Relaxed surfaces of Sc8Li8AlSi15Ba16 (P1)

Miller indices refer to the conventional cell with roughly a = 13.5 Å, b = 13.6 Å, c = 9.0 Å, alpha = 67.8°, beta = 67.9°, gamma = 90.0°. A slab's termination, or an adsorbate's site, needn't be the most stable one. Unless it was free, the lattice is the bulk crystal's, which may come from another functional.

A (001) slab (2 Al, 32 Ba, 16 Li, 16 Sc and 30 Si atoms, net moment 1.8 μB), relaxed in r2SCAN with the first 32 atoms held:
96
Lattice="13.5508 0 0 -0.0009 13.6162 0 0 0 28.5402" pbc="T T F"
Si 1.781 0.041 11.97
Si 8.623 0.013 11.978
Si 4.989 3.399 11.961
Si 11.754 3.4 11.963
Si 1.775 6.764 11.955
Si 8.621 6.793 11.972
Al 5.02 10.213 12.041
Si 11.753 10.214 11.959
Ba 12.067 6.794 13.046
Ba 12.065 0.012 13.059
Ba 5.323 0.07 13.073
Ba 1.488 3.398 13.058
Ba 8.295 3.397 13.053
Ba 5.325 6.735 13.061
Ba 1.46 10.217 13.059
Ba 8.388 10.218 13.092
Ba 1.933 6.818 15.448
Ba 4.887 3.412 15.479
Ba 11.673 3.409 15.468
Ba 8.699 6.808 15.479
Ba 4.896 10.2 15.507
Ba 11.688 10.204 15.479
Ba 1.944 13.603 15.469
Ba 8.693 13.614 15.516
Si 5.229 0.003 16.601
Si 11.989 -0.001 16.575
Si 1.61 3.402 16.552
Si 8.381 3.405 16.571
Si 5.215 6.801 16.562
Si 11.997 6.806 16.551
Si 1.609 10.21 16.565
Si 8.394 10.21 16.598
Ba 1.56 0.011 7.969
Ba 8.346 0.006 7.955
Ba 5.237 3.402 7.974
Ba 12.014 3.402 7.96
Ba 1.558 6.794 7.974
Ba 8.345 6.799 7.958
Ba 5.244 10.211 8.004
Ba 12.028 10.212 7.989
Si 11.776 0.001 9.027
Si 1.803 3.401 9.022
Si 8.585 3.401 9.024
Si 11.777 6.805 9.029
Si 8.58 10.212 9.05
Si 5.001 0.008 9.05
Si 5 6.798 9.053
Si 1.817 10.212 9.08
Li 0.007 1.712 10.484
Sc 3.394 1.709 10.507
Li 6.797 1.708 10.475
Sc 10.182 1.704 10.498
Li 0.007 5.087 10.483
Sc 3.394 5.093 10.506
Li 6.798 5.093 10.474
Sc 10.181 5.1 10.497
Sc 3.356 8.448 10.532
Li 6.844 8.448 10.5
Li 0.005 8.496 10.493
Sc 10.18 8.504 10.502
Li 0.004 11.932 10.493
Sc 10.181 11.92 10.502
Sc 3.356 11.976 10.532
Li 6.842 11.978 10.501
Sc 0.032 1.706 18.007
Li 3.4 1.707 18.042
Sc 6.744 1.762 18.05
Sc 0.034 5.107 18
Li 3.405 5.122 18.035
Sc 6.795 5.112 18.015
Li 10.2 5.112 18.033
Sc 0.034 8.502 18.008
Li 3.402 8.486 18.043
Sc 6.794 8.497 18.022
Li 10.201 8.501 18.039
Sc 0.03 11.907 18.015
Li 3.397 11.906 18.048
Li 10.247 1.764 18.089
Li 10.252 11.837 18.1
Sc 6.748 11.857 18.071
Si 1.62 0 19.476
Si 5.173 3.443 19.497
Si 12.012 3.418 19.491
Si 1.622 6.801 19.481
Si 8.408 6.802 19.478
Si 5.165 10.164 19.491
Si 12.016 10.189 19.502
Al 8.422 13.608 19.653
Ba 1.853 3.425 20.549
Ba 11.775 6.801 20.549
Ba 4.9 0.001 20.571
Ba 11.88 0 20.62
Ba 8.647 3.493 20.575
Ba 4.943 6.802 20.557
Ba 8.654 10.105 20.597
Ba 1.851 10.185 20.551
